Relaxed structures: Bi2InO4F

In Bi2InO4F, every In atom was replaced by Al, Ga or Tl. Each began in the structure of Bi2InO4F, and the atoms and the lattice relaxed within its symmetry.

Bi2AlO4F (C2/m), relaxed in PBEsol (our DFT code) (doubtful: two programs disagree under PBEsol):
{"group": "C2/m", "cell": {"a": 9.627, "b": 3.198, "c": 8.669, "beta": 119.96}, "sites": [["Al", "2a", 0, 0, 0], ["Bi", "4i", 0.1725, 0, 0.7611], ["F", "2d", 0, 0.5, 0.5], ["O", "4i", 0.1107, 0.5, 0.958], ["O", "4i", 0.1668, 0, 0.231]]}

Bi2GaO4F (C2/m), unstable to distortion according to a learned potential, relaxed in PBEsol (our DFT code):
{"group": "C2/m", "cell": {"a": 10.107, "b": 3.312, "c": 6.829, "beta": 115.31}, "sites": [["Bi", "4i", 0.1957, 0, 0.7145], ["F", "2d", 0, 0.5, 0.5], ["Ga", "2a", 0, 0, 0], ["O", "4i", 0.1152, 0.5, 0.9529], ["O", "4i", 0.1563, 0, 0.2963]]}

Bi2GaO4F (C2/m), unstable to distortion according to a learned potential, relaxed in r2SCAN+D3(BJ) (our DFT code):
{"group": "C2/m", "cell": {"a": 10.07, "b": 3.31, "c": 6.848, "beta": 115.36}, "sites": [["Bi", "4i", 0.1966, 0, 0.7152], ["F", "2d", 0, 0.5, 0.5], ["Ga", "2a", 0, 0, 0], ["O", "4i", 0.1151, 0.5, 0.9541], ["O", "4i", 0.1557, 0, 0.2946]]}

Bi2GaO4F (C2/m), unstable to distortion according to a learned potential, relaxed in LDA (CP2K):
{"group": "C2/m", "cell": {"a": 10.065, "b": 3.303, "c": 6.753, "beta": 115.08}, "sites": [["Bi", "4i", 0.1949, 0, 0.7119], ["F", "2d", 0, 0.5, 0.5], ["Ga", "2a", 0, 0, 0], ["O", "4i", 0.1143, 0.5, 0.9532], ["O", "4i", 0.1559, 0, 0.2985]]}

Bi2TlO4F (C2/m), relaxed in r2SCAN+D3(BJ) (our DFT code):
{"group": "C2/m", "cell": {"a": 10.746, "b": 3.481, "c": 6.751, "beta": 113.68}, "sites": [["Bi", "4i", 0.1934, 0, 0.6978], ["F", "2d", 0, 0.5, 0.5], ["O", "4i", 0.1299, 0.5, 0.971], ["O", "4i", 0.1831, 0, 0.3319], ["Tl", "2a", 0, 0, 0]]}

Bi2TlO4F (C2/m), relaxed in LDA (CP2K):
{"group": "C2/m", "cell": {"a": 10.695, "b": 3.473, "c": 6.7, "beta": 113.65}, "sites": [["Bi", "4i", 0.191, 0, 0.6981], ["F", "2d", 0, 0.5, 0.5], ["O", "4i", 0.1305, 0.5, 0.9664], ["O", "4i", 0.182, 0, 0.3296], ["Tl", "2a", 0, 0, 0]]}

Bi2TlO4F (C2/m), held on the lattice of Bi2InO4F, relaxed in r2SCAN (our DFT code):
{"group": "C2/m", "cell": {"a": 10.644, "b": 3.424, "c": 6.813, "beta": 114.9}, "sites": [["Bi", "4i", 0.1921, 0, 0.699], ["F", "2d", 0, 0.5, 0.5], ["O", "4i", 0.1305, 0.5, 0.9657], ["O", "4i", 0.1812, 0, 0.3306], ["Tl", "2a", 0, 0, 0]]}

Bi2TlO4F (C2/m), held on the lattice of Bi2InO4F, relaxed in PBEsol (our DFT code):
{"group": "C2/m", "cell": {"a": 10.594, "b": 3.411, "c": 6.763, "beta": 114.57}, "sites": [["Bi", "4i", 0.1906, 0, 0.6997], ["F", "2d", 0, 0.5, 0.5], ["O", "4i", 0.1312, 0.5, 0.9615], ["O", "4i", 0.1798, 0, 0.3299], ["Tl", "2a", 0, 0, 0]]}

Bi2TlO4F (C2/m), held on the lattice of Bi2InO4F, relaxed in r2SCAN+D3(BJ) (our DFT code):
{"group": "C2/m", "cell": {"a": 10.571, "b": 3.413, "c": 6.768, "beta": 114.61}, "sites": [["Bi", "4i", 0.1912, 0, 0.6991], ["F", "2d", 0, 0.5, 0.5], ["O", "4i", 0.1309, 0.5, 0.9641], ["O", "4i", 0.1804, 0, 0.3306], ["Tl", "2a", 0, 0, 0]]}

Bi2TlO4F (C2/m), held on the lattice of Bi2InO4F, relaxed in LDA (CP2K):
{"group": "C2/m", "cell": {"a": 10.511, "b": 3.404, "c": 6.718, "beta": 114.3}, "sites": [["Bi", "4i", 0.1891, 0, 0.6989], ["F", "2d", 0, 0.5, 0.5], ["O", "4i", 0.1316, 0.5, 0.9611], ["O", "4i", 0.1794, 0, 0.3294], ["Tl", "2a", 0, 0, 0]]}
